Relaxed surfaces of Ti3GaC2 (P63/mmc)

Miller indices refer to the conventional cell with roughly a = 3.1 Å, c = 18.1 Å. A slab's termination, or an adsorbate's site, needn't be the most stable one. Unless it was free, the lattice is the bulk crystal's, which may come from another functional.

A (10-12) slab (20 C, 10 Ga and 30 Ti atoms), relaxed in r2SCAN:
60
Lattice="3.0784 0 0 0 19.0126 0 0 0 29.6739" pbc="T T F"
Ti 1.539 5.983 7.59
C 0 6.91 8.426
Ga 1.539 3.443 8.535
Ti 0 1.208 8.816
C 1.539 18.956 9.216
Ti 1.539 7.793 9.781
Ti 0 17.517 9.856
Ti 0 5.334 9.954
C 1.539 16.033 10.183
C 0 8.859 10.811
Ti 0 14.792 10.756
Ga 0 2.838 11.064
C 1.539 6.179 11.098
Ga 1.539 12.403 11.158
Ti 1.539 0.529 11.286
C 0 18.247 11.818
Ti 1.539 9.701 11.902
Ti 0 7.177 12.273
Ti 1.539 16.783 12.307
Ti 1.539 4.673 12.528
C 0 15.296 12.77
Ti 1.539 14.036 13.329
C 1.539 8.236 13.434
Ga 0 11.63 13.428
Ga 1.539 2.128 13.602
C 0 5.483 13.662
Ti 0 18.802 13.828
C 1.539 17.509 14.358
Ti 0 9.049 14.546
Ti 1.539 6.516 14.837
Ti 0 16.022 14.837
Ti 0 3.983 15.127
C 1.539 14.535 15.316
Ti 0 13.242 15.846
C 0 7.548 16.012
Ga 1.539 10.904 16.072
Ga 0 1.401 16.246
C 1.539 4.795 16.24
Ti 1.539 18.008 16.345
C 0 16.748 16.903
Ti 1.539 8.359 17.146
Ti 0 5.854 17.401
Ti 1.539 15.261 17.367
Ti 1.539 3.33 17.771
C 0 13.797 17.855
Ti 1.539 12.502 18.387
Ga 1.539 0.628 18.516
C 1.539 6.852 18.576
Ga 0 10.194 18.61
C 0 4.172 18.863
Ti 0 17.252 18.918
C 1.539 16.01 19.491
Ti 0 7.697 19.72
Ti 0 14.527 19.818
Ti 1.539 5.238 19.893
C 1.539 13.088 20.458
Ti 0 11.823 20.858
Ga 1.539 9.588 21.138
C 0 6.122 21.248
Ti 1.539 7.049 22.084

A (10-18) slab (24 C, 12 Ga and 36 Ti atoms), relaxed in r2SCAN:
72
Lattice="3.0784 0 0 0 28.0698 0 0 0 24.6481" pbc="T T F"
Ti 0 8.961 7.338
C 1.539 10.271 7.474
Ti 0 1.891 7.632
C 0 0.004 8
Ti 0 11.752 7.995
Ga 0 4.598 8.074
C 1.539 13.312 8.206
Ti 0 25.894 8.335
Ga 0 18.498 8.384
C 0 23.838 8.39
Ti 0 14.595 8.549
Ti 0 21.91 8.581
Ti 1.539 6.866 9.083
Ti 1.539 0.079 9.32
C 0 8.248 9.255
Ga 1.539 16.645 9.576
Ti 1.539 9.778 9.682
C 1.539 26.087 9.695
Ga 1.539 2.818 9.79
C 1.539 21.79 9.912
Ti 1.539 23.952 9.871
C 0 11.289 10.018
Ti 1.539 19.739 10.198
Ti 1.539 12.672 10.277
Ti 0 4.894 10.876
C 1.539 6.28 11.052
Ti 0 26.136 11.161
Ga 0 14.746 11.341
Ti 0 7.798 11.427
Ti 0 21.898 11.526
C 0 24.08 11.484
Ga 0 0.802 11.596
C 0 19.693 11.581
C 1.539 9.309 11.805
Ti 0 17.606 11.782
Ti 0 10.694 12.005
Ti 1.539 2.908 12.643
C 0 4.293 12.843
Ti 1.539 24.066 12.867
Ga 1.539 12.8 13.052
Ti 1.539 19.773 13.122
C 1.539 21.979 13.067
Ti 1.539 5.804 13.221
C 1.539 17.592 13.164
Ga 1.539 26.926 13.307
Ti 1.539 15.536 13.487
C 0 7.322 13.596
Ti 1.539 8.708 13.773
Ti 0 0.93 14.372
Ti 0 21.932 14.45
C 1.539 2.313 14.63
C 0 19.882 14.736
Ti 0 17.72 14.777
Ga 0 10.784 14.858
Ti 0 3.824 14.967
C 0 15.585 14.953
Ga 0 25.027 15.072
Ti 0 13.523 15.328
C 1.539 5.354 15.393
Ti 0 6.736 15.565
Ti 1.539 19.762 16.068
Ti 1.539 27.077 16.099
Ti 1.539 15.778 16.313
C 1.539 17.834 16.259
Ga 1.539 23.174 16.264
C 0 0.29 16.442
Ga 1.539 9.004 16.574
C 1.539 13.598 16.648
Ti 1.539 1.85 16.653
Ti 1.539 11.711 17.016
C 0 3.331 17.174
Ti 1.539 4.641 17.311

A (20-23) slab (32 C, 16 Ga and 48 Ti atoms), relaxed in r2SCAN with the first 48 atoms held:
96
Lattice="3.0784 0 0 1.5392 37.3652 0 0 0 28.3354" pbc="T T F"
Ti 1.539 36.224 11.582
Ti 1.539 19.946 11.654
Ga 1.539 12.799 11.907
Ti 1.539 29.24 11.871
C 3.078 9.416 12.076
Ti 3.078 26.74 12.233
C 3.078 34.77 12.173
C 3.078 18.71 12.293
C 1.539 6.699 12.39
Ga 3.078 3.315 12.558
Ti 1.539 24.24 12.595
Ti 1.539 33.534 12.812
Ti 1.539 17.256 12.884
Ti 1.539 0.978 12.956
Ti 1.539 10.272 13.173
Ga 3.078 31.197 13.209
C 1.539 27.813 13.378
Ti 3.078 7.772 13.535
C 3.078 15.802 13.475
C 1.539 37.107 13.595
C 3.078 25.096 13.692
Ti 1.539 5.272 13.897
Ga 1.539 21.713 13.86
Ti 1.539 14.566 14.114
Ti 3.078 35.653 14.186
Ti 3.078 19.375 14.258
Ga 3.078 12.229 14.511
Ti 3.078 28.669 14.475
C 1.539 8.845 14.68
Ti 1.539 26.169 14.837
C 1.539 34.2 14.777
C 1.539 18.139 14.897
C 3.078 6.128 14.994
Ga 1.539 2.745 15.162
Ti 3.078 23.67 15.199
Ti 3.078 32.963 15.416
Ti 3.078 16.685 15.488
Ti 3.078 0.407 15.56
Ti 3.078 9.701 15.777
Ga 1.539 30.626 15.814
C 3.078 27.243 15.982
Ti 1.539 7.201 16.139
C 1.539 15.232 16.079
C 3.078 36.536 16.199
C 1.539 24.525 16.296
Ti 3.078 4.702 16.501
Ga 3.078 21.142 16.465
Ti 3.078 13.995 16.718
Ga 3.078 4.387 7.708
Ti 1.539 25.313 7.668
Ti 1.539 2.072 7.868
C 3.078 0.83 8.338
C 3.078 26.308 8.429
Ga 1.539 22.75 8.742
Ti 1.539 6.426 8.82
Ti 3.078 20.48 9.15
Ti 3.078 36.803 9.086
C 1.539 35.34 9.528
C 1.539 19.241 9.632
C 3.078 7.347 9.77
Ti 1.539 27.264 9.75
Ga 1.539 3.881 9.989
Ti 3.078 24.779 10.006
Ti 3.078 34.139 10.189
Ti 3.078 1.572 10.363
Ti 3.078 17.839 10.38
C 1.539 16.384 10.825
C 3.078 28.361 10.764
Ga 1.539 31.79 10.787
C 1.539 0.3 10.99
Ti 1.539 8.301 11.05
C 1.539 25.683 11.112
Ga 3.078 22.292 11.22
Ti 3.078 5.819 11.288
Ti 3.078 15.178 11.48
Ti 1.539 35.089 16.67
Ti 1.539 18.764 16.892
Ti 1.539 28.139 17.073
Ga 1.539 11.644 17.155
C 3.078 8.25 17.262
Ti 3.078 25.642 17.321
C 3.078 33.683 17.432
C 3.078 17.558 17.547
C 1.539 5.525 17.614
Ti 1.539 32.442 17.91
Ti 1.539 16.102 17.992
Ga 3.078 30.171 18.329
Ti 1.539 9.151 18.368
Ti 3.078 6.662 18.624
C 1.539 26.595 18.639
C 3.078 14.699 18.74
Ti 1.539 13.459 19.22
Ti 3.078 27.592 19.405
Ga 3.078 11.184 19.631
C 1.539 7.61 19.937
Ti 3.078 8.612 20.699

A (10-13) slab (20 C, 10 Ga and 30 Ti atoms), relaxed in r2SCAN with the first 31 atoms held:
60
Lattice="3.0784 0 0 1.5392 19.9252 0 0 0 29.6207" pbc="T T F"
Ga 1.539 11.466 11.758
Ti 3.078 13.836 11.827
Ti 1.539 3.695 12.234
Ti 3.078 6.217 12.369
Ti 1.539 8.739 12.504
Ti 1.539 18.524 12.911
Ga 1.539 0.968 12.979
C 3.078 17.186 13.295
C 3.078 4.319 13.477
Ti 1.539 15.645 13.589
C 1.539 7.045 13.702
C 3.078 14.103 13.884
Ga 3.078 10.396 14.2
Ti 1.539 12.766 14.268
Ti 3.078 2.625 14.675
Ti 1.539 5.147 14.81
Ti 3.078 7.669 14.945
Ti 3.078 17.454 15.352
Ga 1.539 19.824 15.421
C 1.539 16.116 15.737
C 1.539 3.249 15.919
Ti 3.078 14.575 16.031
C 3.078 5.975 16.143
C 1.539 13.033 16.326
Ga 1.539 9.326 16.642
Ti 3.078 11.696 16.71
Ti 1.539 1.555 17.117
Ti 3.078 4.077 17.252
Ti 1.539 6.599 17.387
Ti 1.539 16.383 17.794
Ga 3.078 18.753 17.863
Ti 1.539 5.714 7.608
Ti 3.078 0.7 8.151
Ga 1.539 2.997 8.161
C 3.078 19.302 8.366
C 3.078 6.532 8.557
Ti 1.539 17.812 8.817
C 3.078 16.245 8.963
Ti 1.539 14.995 9.389
Ti 3.078 4.726 9.808
Ti 1.539 7.213 10.041
Ti 3.078 19.613 10.503
Ga 3.078 2.047 10.557
C 1.539 18.249 10.853
C 1.539 5.401 11.065
C 3.078 8.093 11.245
Ti 3.078 16.73 11.169
C 1.539 15.168 11.425
C 3.078 15.056 18.211
C 3.078 2.196 18.379
Ti 1.539 13.543 18.362
C 1.539 4.878 18.531
C 3.078 12.004 18.838
Ga 3.078 8.414 18.954
Ti 1.539 10.708 19.096
Ti 1.539 3.087 19.59
Ti 3.078 5.578 19.76
C 3.078 3.816 21.05
Ga 1.539 7.477 21.01
Ti 1.539 4.715 21.945

A (10-17) slab (24 C, 12 Ga and 36 Ti atoms), relaxed in r2SCAN with the first 28 atoms held:
72
Lattice="3.0784 0 0 1.5392 26.1018 0 0 0 25.7356" pbc="T T F"
C 3.078 4.205 10.93
Ti 1.539 15.554 11.096
Ga 1.539 25.48 11.078
C 3.078 16.938 11.24
Ti 3.078 2.185 11.407
Ti 1.539 18.478 11.544
Ti 1.539 8.668 11.681
C 3.078 20.017 11.847
Ga 1.539 11.476 12.01
Ti 1.539 21.401 11.992
C 1.539 6.649 12.158
Ti 1.539 4.474 12.476
C 1.539 2.299 12.794
Ga 3.078 23.574 12.942
Ti 3.078 13.648 12.96
C 1.539 15.032 13.104
Ti 1.539 0.279 13.271
Ti 3.078 16.572 13.408
Ti 3.078 6.762 13.545
C 1.539 18.111 13.711
Ga 3.078 9.57 13.874
Ti 3.078 19.495 13.856
C 3.078 4.743 14.022
Ti 3.078 2.568 14.34
C 3.078 0.393 14.658
Ti 1.539 11.742 14.824
Ga 1.539 21.668 14.806
C 3.078 13.126 14.968
Ti 1.539 19.459 7.403
Ga 3.078 3.249 7.482
C 3.078 20.776 7.484
Ti 3.078 5.987 7.716
Ti 1.539 22.279 7.935
Ti 1.539 12.355 8.034
C 3.078 23.842 8.087
Ga 1.539 15.106 8.332
Ti 1.539 25.152 8.346
C 1.539 10.493 8.509
Ti 1.539 8.361 8.802
C 1.539 6.134 9.011
Ga 1.539 1.276 9.098
Ti 3.078 17.443 9.241
C 1.539 18.829 9.351
Ti 1.539 4.094 9.565
Ti 3.078 20.381 9.709
Ti 3.078 10.614 9.817
C 1.539 21.913 9.979
Ga 3.078 13.398 10.138
Ti 3.078 23.305 10.171
C 3.078 8.563 10.252
Ti 3.078 6.398 10.603
Ti 1.539 24.459 15.142
Ti 1.539 14.669 15.242
Ti 1.539 4.857 15.393
C 3.078 16.214 15.59
Ga 1.539 7.867 15.684
Ti 1.539 17.603 15.7
C 1.539 2.848 15.918
Ti 1.539 0.702 16.231
Ga 3.078 19.876 16.58
C 3.078 24.653 16.576
Ti 3.078 9.932 16.656
C 1.539 11.232 16.921
Ti 3.078 12.799 17.034
Ga 3.078 6.21 17.14
Ti 3.078 2.899 17.266
Ti 3.078 22.611 17.309
C 1.539 14.299 17.473
Ti 3.078 15.616 17.543
C 3.078 1.02 17.646
Ti 1.539 25.005 17.935
C 1.539 23.097 18.401

A (10-14) slab (20 C, 10 Ga and 30 Ti atoms), relaxed in r2SCAN:
60
Lattice="3.0784 0 0 0 21.1368 0 0 0 25.6711" pbc="T T F"
C 1.539 8.238 7.383
Ti 0 3.785 7.888
C 0 18.679 8.139
Ti 1.539 20.005 8.058
Ti 1.539 6.48 8.22
Ga 0 1.117 8.338
Ti 0 8.943 8.331
C 0 15.6 8.339
Ga 0 11.812 8.363
Ti 1.539 17.12 8.394
Ti 1.539 14.251 8.577
C 1.539 4.394 9.025
C 0 7.125 9.528
Ti 1.539 2.617 10.171
Ti 0 18.725 10.288
Ga 1.539 10.481 10.374
Ti 0 5.135 10.478
C 1.539 17.335 10.476
Ti 0 15.789 10.581
Ga 1.539 21.037 10.638
C 1.539 14.226 10.652
Ti 1.539 7.654 10.835
Ti 0 12.863 10.874
C 0 3.136 11.453
C 1.539 5.839 11.866
Ti 0 1.337 12.52
Ti 1.539 17.366 12.562
C 0 15.977 12.746
Ti 1.539 3.843 12.836
Ga 0 9.106 12.751
Ti 1.539 14.412 12.836
C 0 12.847 12.925
Ga 0 19.717 12.92
Ti 1.539 11.457 13.11
Ti 0 6.35 13.151
C 1.539 1.847 13.805
C 0 4.551 14.218
Ti 1.539 0.033 14.836
Ti 0 15.96 14.798
Ga 1.539 7.787 15.033
C 1.539 14.597 15.019
Ti 0 13.034 15.09
Ti 0 2.552 15.193
C 1.539 11.489 15.195
Ga 1.539 18.343 15.297
Ti 0 10.098 15.383
Ti 1.539 5.07 15.5
C 0 0.561 16.143
C 1.539 3.293 16.647
Ti 1.539 14.573 17.094
Ga 0 6.57 17.333
Ti 1.539 11.703 17.277
C 0 13.224 17.332
Ga 0 17.012 17.308
Ti 0 19.88 17.34
Ti 1.539 1.206 17.451
C 0 10.144 17.532
Ti 1.539 8.818 17.613
Ti 0 3.901 17.783
C 1.539 20.585 18.288

A (10-16) slab (24 C, 12 Ga and 36 Ti atoms), relaxed in r2SCAN:
72
Lattice="3.0784 0 0 0 24.2675 0 0 0 26.7291" pbc="T T F"
Ti 0 5.725 7.55
Ga 0 2.847 7.746
C 1.539 10.399 7.809
Ti 0 17.932 8.189
C 1.539 19.251 8.176
Ti 1.539 8.548 8.352
Ti 0 20.774 8.523
C 1.539 22.339 8.554
C 1.539 6.353 8.68
Ti 0 23.664 8.705
Ti 0 10.949 8.875
Ga 0 13.763 9.422
Ga 1.539 1.49 9.524
Ti 1.539 4.385 9.511
C 0 8.935 9.727
Ti 1.539 16.069 10.152
C 0 17.461 10.175
Ti 0 6.786 10.279
Ti 1.539 19.025 10.431
C 0 20.568 10.594
Ti 1.539 21.965 10.68
C 0 4.658 10.87
Ti 1.539 9.207 11.125
Ga 1.539 12.057 11.196
Ti 0 2.695 11.529
Ga 0 24.145 11.499
C 1.539 7.225 11.779
Ti 0 14.303 12.134
C 1.539 15.701 12.168
Ti 1.539 5.092 12.332
Ti 0 17.258 12.371
C 1.539 18.807 12.584
Ti 0 20.211 12.65
C 1.539 2.943 12.891
Ti 0 7.476 13.141
Ga 0 10.276 13.271
Ga 1.539 22.444 13.458
Ti 1.539 0.977 13.588
C 0 5.509 13.838
Ti 1.539 12.509 14.079
C 0 13.913 14.145
Ti 0 3.36 14.397
Ti 1.539 15.462 14.358
C 0 17.019 14.561
Ti 1.539 18.417 14.595
C 0 1.227 14.95
Ti 1.539 5.758 15.2
Ga 1.539 8.574 15.23
Ga 0 20.663 15.533
Ti 0 23.513 15.604
C 1.539 3.795 15.859
Ti 0 10.755 16.049
C 1.539 12.152 16.135
Ti 0 13.694 16.298
Ti 1.539 1.666 16.45
C 1.539 15.259 16.555
Ti 0 16.651 16.577
C 1.539 23.785 17.002
Ti 0 4.067 17.218
Ga 0 6.962 17.205
Ga 1.539 18.957 17.307
Ti 1.539 21.771 17.854
C 0 2.099 18.049
Ti 1.539 9.056 18.024
C 0 10.38 18.175
Ti 1.539 11.946 18.206
Ti 0 24.172 18.377
Ti 1.539 14.788 18.54
C 0 13.469 18.553
C 0 22.321 18.92
Ga 1.539 5.605 18.983
Ti 1.539 2.728 19.179
